Relaxed surfaces of Ta11Li7N16 (P2/m)

Miller indices refer to the conventional cell with roughly a = 5.2 Å, b = 3.0 Å, c = 21.3 Å, beta = 94.7°. A slab's termination, or an adsorbate's site, needn't be the most stable one. Unless it was free, the lattice is the bulk crystal's, which may come from another functional.

A (001) slab (7 Li, 16 N and 11 Ta atoms), relaxed in r2SCAN:
34
Lattice="3.0299 0 0 0 5.2101 0 0 0 34.5861" pbc="T T F"
Li 1.515 2.531 7.401
Li 0 5.174 7.388
N 0 1.678 8.309
N 1.515 4.29 8.278
Ta 0 3.453 9.535
Ta 1.515 0.806 9.594
N 0 1.699 10.93
N 1.515 4.285 10.879
Ta 1.515 2.613 12.082
Li 0 0.013 12.158
N 1.515 0.98 13.437
N 0 3.491 13.361
Ta 1.515 4.408 14.669
Ta 0 1.803 14.764
N 0 3.569 16.007
N 1.515 0.9 16.081
Ta 0 0 17.293
Li 1.515 2.605 17.293
N 1.515 4.31 18.505
N 0 1.641 18.579
Ta 0 3.407 19.822
Ta 1.515 0.802 19.917
N 1.515 4.23 21.149
N 0 1.719 21.226
Li 0 5.197 22.428
Ta 1.515 2.597 22.504
N 1.515 0.925 23.707
N 0 3.511 23.656
Ta 1.515 4.404 24.992
Ta 0 1.757 25.051
N 1.515 0.92 26.308
N 0 3.532 26.277
Li 0 0.036 27.198
Li 1.515 2.679 27.185

A (001) slab with H added as an adsorbate (1 H, 14 Li, 32 N and 22 Ta atoms), relaxed in r2SCAN with the first 36 atoms held:
69
Lattice="3.0299 5.2101 0 -3.0299 5.2101 0 0 0 34.5861" pbc="T T F"
Li 0 5.174 6.138
Li 0 10.384 6.138
Li -1.515 7.741 6.151
Li 1.515 7.741 6.151
N -1.515 4.29 7.028
N 1.515 4.29 7.028
N 0 1.678 7.059
N 0 6.889 7.059
Ta 0 3.453 8.285
Ta -1.515 6.016 8.344
Ta 1.515 6.016 8.344
Ta 0 8.663 8.285
N -1.515 4.285 9.629
N 1.515 4.285 9.629
N 0 1.699 9.68
N 0 6.909 9.68
Ta -1.515 2.613 10.832
Ta 1.515 2.613 10.832
Li 0 0.013 10.908
Li 0 5.223 10.908
N 0 3.491 12.111
N 0 8.702 12.111
N -1.515 6.19 12.187
N 1.515 6.19 12.187
Ta -1.515 4.408 13.419
Ta 1.515 4.408 13.419
Ta 0 1.803 13.514
Ta 0 7.013 13.514
N 0 3.569 14.757
N -1.515 6.11 14.831
N 1.515 6.11 14.831
N 0 8.779 14.757
Ta 0 0 16.043
Li -1.515 2.605 16.043
Li 1.515 2.605 16.043
Ta 0 5.21 16.043
N 0 1.642 17.33
N -1.515 4.31 17.254
N 1.515 4.311 17.254
N 0 6.852 17.33
Ta 0.001 3.408 18.573
Ta -0.001 8.618 18.573
Ta -1.515 6.014 18.668
Ta 1.515 6.014 18.667
N -1.515 4.232 19.898
N 1.515 4.23 19.894
N -0.001 1.719 19.971
N 0.001 6.929 19.971
Li 0.005 5.201 21.182
Li 3.025 5.201 21.182
Ta -1.515 7.802 21.262
Ta 1.515 7.808 21.251
N 0.006 3.509 22.403
N -0.006 8.719 22.403
N -1.515 6.147 22.456
N 1.515 6.142 22.462
Ta -1.515 4.404 23.737
Ta -0.013 1.753 23.836
Ta 1.515 4.421 23.769
Ta 0.013 6.963 23.836
N 0.01 3.532 24.982
N -1.515 6.155 25.021
N -0.01 8.742 24.982
N 1.515 6.142 25.064
Li 1.515 2.69 25.999
Li -1.515 2.861 26.143
Li -2.852 5.161 26.16
Li -0.178 5.161 26.16
H -1.515 4.372 27.356

A (001) slab with H added as an adsorbate (1 H, 14 Li, 32 N and 22 Ta atoms), relaxed in r2SCAN with the first 36 atoms held:
69
Lattice="3.0299 5.2101 0 -3.0299 5.2101 0 0 0 34.5861" pbc="T T F"
Li 0 5.174 6.138
Li 0 10.384 6.138
Li -1.515 7.741 6.151
Li 1.515 7.741 6.151
N -1.515 4.29 7.028
N 1.515 4.29 7.028
N 0 1.678 7.059
N 0 6.889 7.059
Ta 0 3.453 8.285
Ta -1.515 6.016 8.344
Ta 1.515 6.016 8.344
Ta 0 8.663 8.285
N -1.515 4.285 9.629
N 1.515 4.285 9.629
N 0 1.699 9.68
N 0 6.909 9.68
Ta -1.515 2.613 10.832
Ta 1.515 2.613 10.832
Li 0 0.013 10.908
Li 0 5.223 10.908
N 0 3.491 12.111
N 0 8.702 12.111
N -1.515 6.19 12.187
N 1.515 6.19 12.187
Ta -1.515 4.408 13.419
Ta 1.515 4.408 13.419
Ta 0 1.803 13.514
Ta 0 7.013 13.514
N 0 3.569 14.757
N -1.515 6.11 14.831
N 1.515 6.11 14.831
N 0 8.779 14.757
Ta 0 0 16.043
Li -1.515 2.605 16.043
Li 1.515 2.605 16.043
Ta 0 5.21 16.043
N 0 1.641 17.33
N -1.515 4.311 17.255
N 1.515 4.311 17.255
N 0 6.852 17.33
Ta 0 3.407 18.571
Ta 0 8.618 18.574
Ta -1.515 6.015 18.668
Ta 1.515 6.015 18.668
N -1.511 4.231 19.895
N 1.511 4.231 19.895
N 0 1.719 19.973
N 0 6.928 19.974
Li 0 5.2 21.179
Li 0 10.418 21.181
Ta -1.515 7.808 21.257
Ta 1.515 7.808 21.257
N 0 3.514 22.413
N 0 8.733 22.366
N -1.522 6.15 22.47
N 1.522 6.15 22.47
Ta -1.51 4.415 23.752
Ta 1.51 4.415 23.752
Ta 0 6.974 23.81
Ta 0 1.769 23.862
N 0 8.753 24.888
N 0 3.545 25.034
N -1.514 6.147 25.067
N 1.514 6.147 25.067
Li 0 5.263 26.033
Li -1.378 7.973 26.14
Li 1.378 7.973 26.14
Li 0 10.328 26.149
H 0 8.764 27.398

A (001) slab with H added as an adsorbate (1 H, 14 Li, 32 N and 22 Ta atoms), relaxed in r2SCAN with the first 36 atoms held:
69
Lattice="3.0299 5.2101 0 -3.0299 5.2101 0 0 0 34.5861" pbc="T T F"
Li 0 5.174 6.138
Li 0 10.384 6.138
Li -1.515 7.741 6.151
Li 1.515 7.741 6.151
N -1.515 4.29 7.028
N 1.515 4.29 7.028
N 0 1.678 7.059
N 0 6.889 7.059
Ta 0 3.453 8.285
Ta -1.515 6.016 8.344
Ta 1.515 6.016 8.344
Ta 0 8.663 8.285
N -1.515 4.285 9.629
N 1.515 4.285 9.629
N 0 1.699 9.68
N 0 6.909 9.68
Ta -1.515 2.613 10.832
Ta 1.515 2.613 10.832
Li 0 0.013 10.908
Li 0 5.223 10.908
N 0 3.491 12.111
N 0 8.702 12.111
N -1.515 6.19 12.187
N 1.515 6.19 12.187
Ta -1.515 4.408 13.419
Ta 1.515 4.408 13.419
Ta 0 1.803 13.514
Ta 0 7.013 13.514
N 0 3.569 14.757
N -1.515 6.11 14.831
N 1.515 6.11 14.831
N 0 8.779 14.757
Ta 0 0 16.043
Li -1.515 2.605 16.043
Li 1.515 2.605 16.043
Ta 0 5.21 16.043
N -0.001 1.64 17.33
N -1.515 4.311 17.256
N 1.515 4.308 17.256
N 0.001 6.85 17.33
Ta 0.004 3.408 18.572
Ta -0.004 8.618 18.572
Ta -1.515 6.014 18.671
Ta 1.515 6.009 18.669
N -1.515 4.239 19.901
N 1.515 4.223 19.901
N 0.005 1.714 19.981
N -0.005 6.924 19.981
Li 0.006 5.199 21.188
Ta 1.515 7.81 21.215
Li -0.006 10.409 21.188
Ta -1.515 7.796 21.275
N -0.009 3.516 22.4
N 1.515 6.151 22.448
N 0.009 8.726 22.4
N -1.515 6.144 22.503
Ta 1.515 4.418 23.733
Ta -0.033 1.791 23.803
Ta -1.515 4.382 23.756
Ta 0.033 7.001 23.803
N -0.001 3.538 25.041
N 0.001 8.748 25.041
N -1.515 6.133 25.128
N 1.515 6.135 25.069
Li -1.515 2.681 25.991
Li 1.515 2.831 25.956
Li 0.136 5.184 25.974
Li 2.894 5.184 25.974
H -1.515 6.128 26.168
